Relaxed structures from a DFT study of the reaction NH3(g) → NH2* + H* (dissociative adsorption; NH2 goes to the Ga atom and H to the N atom) at two top atoms that surface each other across a trough (bare Ga and bare N) on clean GaN(10-10)

They can include metastable forms and reference structures, such as a clean host or a free molecule. Learned potentials proposed many of the starting structures, and made any amorphous part.

A slab (Ga48H19N49), relaxed in r2SCAN+rVV10 with the first 48 atoms held:
116
Lattice="12.7076 0 0 0 10.3482 0 0 0 22.5" pbc="T T F"
H 0 4.658 6
H 3.177 4.658 6
H 6.354 4.658 6
H 9.531 4.658 6
H 0 9.832 6
H 3.177 9.832 6
H 6.354 9.832 6
H 9.531 9.832 6
H 0 2.281 6.529
H 3.177 2.281 6.529
H 6.354 2.281 6.529
H 9.531 2.281 6.529
H 0 7.455 6.529
H 3.177 7.455 6.529
H 6.354 7.455 6.529
H 9.531 7.455 6.529
Ga 0 0 7.483
Ga 3.177 0 7.483
Ga 6.354 0 7.483
Ga 9.531 0 7.483
N 0 1.949 7.483
N 3.177 1.949 7.483
N 6.354 1.949 7.483
N 9.531 1.949 7.483
Ga 0 5.174 7.483
Ga 3.177 5.174 7.483
Ga 6.354 5.174 7.483
Ga 9.531 5.174 7.483
N 0 7.123 7.483
N 3.177 7.123 7.483
N 6.354 7.123 7.483
N 9.531 7.123 7.483
Ga 1.589 2.587 8.4
Ga 4.765 2.587 8.4
Ga 7.942 2.587 8.4
Ga 11.119 2.587 8.4
N 1.589 4.536 8.4
N 4.765 4.536 8.4
N 7.942 4.536 8.4
N 11.119 4.536 8.4
Ga 1.589 7.761 8.4
Ga 4.765 7.761 8.4
Ga 7.942 7.761 8.4
Ga 11.119 7.761 8.4
N 1.589 9.71 8.4
N 4.765 9.71 8.4
N 7.942 9.71 8.4
N 11.119 9.71 8.4
N 1.596 1.927 10.222
N 4.765 1.923 10.218
N 7.935 1.927 10.222
N 11.119 1.923 10.219
Ga 1.592 5.129 10.247
Ga 4.765 5.129 10.246
Ga 7.939 5.129 10.247
Ga 11.119 5.132 10.246
N 1.588 7.096 10.22
N 4.765 7.096 10.219
N 7.943 7.096 10.22
N 11.119 7.098 10.221
Ga 1.589 10.313 10.244
Ga 4.765 10.313 10.239
Ga 7.942 10.313 10.244
Ga 11.119 10.307 10.247
Ga 0.003 2.586 11.101
Ga 3.193 2.588 11.131
Ga 6.338 2.588 11.13
Ga 9.528 2.586 11.1
Ga 0.001 7.761 11.104
Ga 3.177 7.753 11.103
Ga 6.354 7.753 11.103
Ga 9.53 7.761 11.105
N 0 4.522 11.164
N 3.179 4.525 11.164
N 6.352 4.525 11.164
N 9.531 4.522 11.164
N 0.002 9.696 11.166
N 3.18 9.691 11.16
N 6.35 9.691 11.161
N 9.528 9.697 11.166
N 3.187 1.912 12.994
N 6.344 1.912 12.994
N 9.535 1.905 12.992
N 12.704 1.905 12.992
N 0.002 7.081 12.997
N 3.179 7.08 12.996
N 6.352 7.08 12.996
N 9.529 7.081 12.997
Ga 0.005 5.132 13.086
Ga 3.201 5.118 13.091
Ga 6.33 5.117 13.091
Ga 9.526 5.132 13.087
Ga 0.001 10.308 13.089
Ga 3.169 10.318 13.057
Ga 6.362 10.318 13.057
Ga 9.53 10.309 13.09
Ga 1.594 2.725 13.608
Ga 7.937 2.725 13.608
Ga 11.119 2.731 13.626
Ga 1.592 7.902 13.629
Ga 4.765 7.896 13.631
Ga 7.939 7.902 13.629
Ga 11.119 7.9 13.631
Ga 4.765 2.674 13.851
N 1.594 4.514 13.889
N 4.765 4.517 13.922
N 7.937 4.514 13.889
N 11.119 4.521 13.893
N 1.595 9.694 13.901
N 4.765 9.697 13.912
N 7.935 9.694 13.901
N 11.119 9.69 13.898
H 4.765 0.631 15.282
N 4.766 1.629 15.609
H 3.948 1.795 16.186
H 5.586 1.794 16.184

A slab (Ga48H19N49), relaxed in r2SCAN+rVV10 with the first 48 atoms held:
116
Lattice="12.7076 0 0 0 10.3482 0 0 0 22.5" pbc="T T F"
H 0 4.658 6
H 3.177 4.658 6
H 6.354 4.658 6
H 9.531 4.658 6
H 0 9.832 6
H 3.177 9.832 6
H 6.354 9.832 6
H 9.531 9.832 6
H 0 2.281 6.529
H 3.177 2.281 6.529
H 6.354 2.281 6.529
H 9.531 2.281 6.529
H 0 7.455 6.529
H 3.177 7.455 6.529
H 6.354 7.455 6.529
H 9.531 7.455 6.529
Ga 0 0 7.483
Ga 3.177 0 7.483
Ga 6.354 0 7.483
Ga 9.531 0 7.483
N 0 1.949 7.483
N 3.177 1.949 7.483
N 6.354 1.949 7.483
N 9.531 1.949 7.483
Ga 0 5.174 7.483
Ga 3.177 5.174 7.483
Ga 6.354 5.174 7.483
Ga 9.531 5.174 7.483
N 0 7.123 7.483
N 3.177 7.123 7.483
N 6.354 7.123 7.483
N 9.531 7.123 7.483
Ga 1.589 2.587 8.4
Ga 4.765 2.587 8.4
Ga 7.942 2.587 8.4
Ga 11.119 2.587 8.4
N 1.589 4.536 8.4
N 4.765 4.536 8.4
N 7.942 4.536 8.4
N 11.119 4.536 8.4
Ga 1.589 7.761 8.4
Ga 4.765 7.761 8.4
Ga 7.942 7.761 8.4
Ga 11.119 7.761 8.4
N 1.589 9.71 8.4
N 4.765 9.71 8.4
N 7.942 9.71 8.4
N 11.119 9.71 8.4
N 1.595 1.927 10.222
N 4.765 1.922 10.218
N 7.936 1.927 10.222
N 11.119 1.923 10.219
Ga 1.592 5.129 10.247
Ga 4.765 5.129 10.246
Ga 7.939 5.129 10.247
Ga 11.119 5.133 10.246
N 1.588 7.096 10.22
N 4.766 7.096 10.219
N 7.943 7.096 10.22
N 11.119 7.099 10.222
Ga 1.589 10.313 10.244
Ga 4.765 10.311 10.241
Ga 7.942 10.313 10.244
Ga 11.119 10.307 10.247
Ga 0.003 2.586 11.1
Ga 3.191 2.587 11.128
Ga 6.34 2.587 11.127
Ga 9.528 2.586 11.1
Ga 0.001 7.761 11.105
Ga 3.177 7.754 11.104
Ga 6.354 7.754 11.104
Ga 9.529 7.761 11.105
N 0 4.523 11.165
N 3.179 4.524 11.165
N 6.352 4.524 11.165
N 9.531 4.523 11.164
N 0.002 9.697 11.168
N 3.178 9.691 11.159
N 6.352 9.691 11.159
N 9.528 9.697 11.168
N 3.184 1.91 12.993
N 6.347 1.91 12.992
N 9.535 1.905 12.992
N 12.704 1.905 12.992
N 0.002 7.082 12.998
N 3.178 7.078 12.995
N 6.353 7.078 12.995
N 9.528 7.083 12.998
Ga 0.005 5.134 13.087
Ga 3.202 5.118 13.092
Ga 6.329 5.118 13.092
Ga 9.526 5.134 13.087
Ga 0.002 10.309 13.091
Ga 3.175 10.315 13.062
Ga 6.355 10.314 13.061
Ga 9.529 10.309 13.091
Ga 1.593 2.727 13.608
Ga 7.938 2.727 13.608
Ga 11.119 2.733 13.626
Ga 1.593 7.903 13.63
Ga 4.765 7.902 13.626
Ga 7.937 7.903 13.63
Ga 11.119 7.901 13.631
Ga 4.765 2.668 13.827
N 1.594 4.515 13.891
N 4.765 4.511 13.922
N 7.937 4.515 13.891
N 11.119 4.522 13.894
N 1.597 9.697 13.905
N 4.765 9.697 13.906
N 7.934 9.697 13.905
N 11.119 9.692 13.899
N 4.767 1.757 15.683
H 3.966 1.134 15.766
H 5.576 1.144 15.768
H 4.763 2.43 16.442
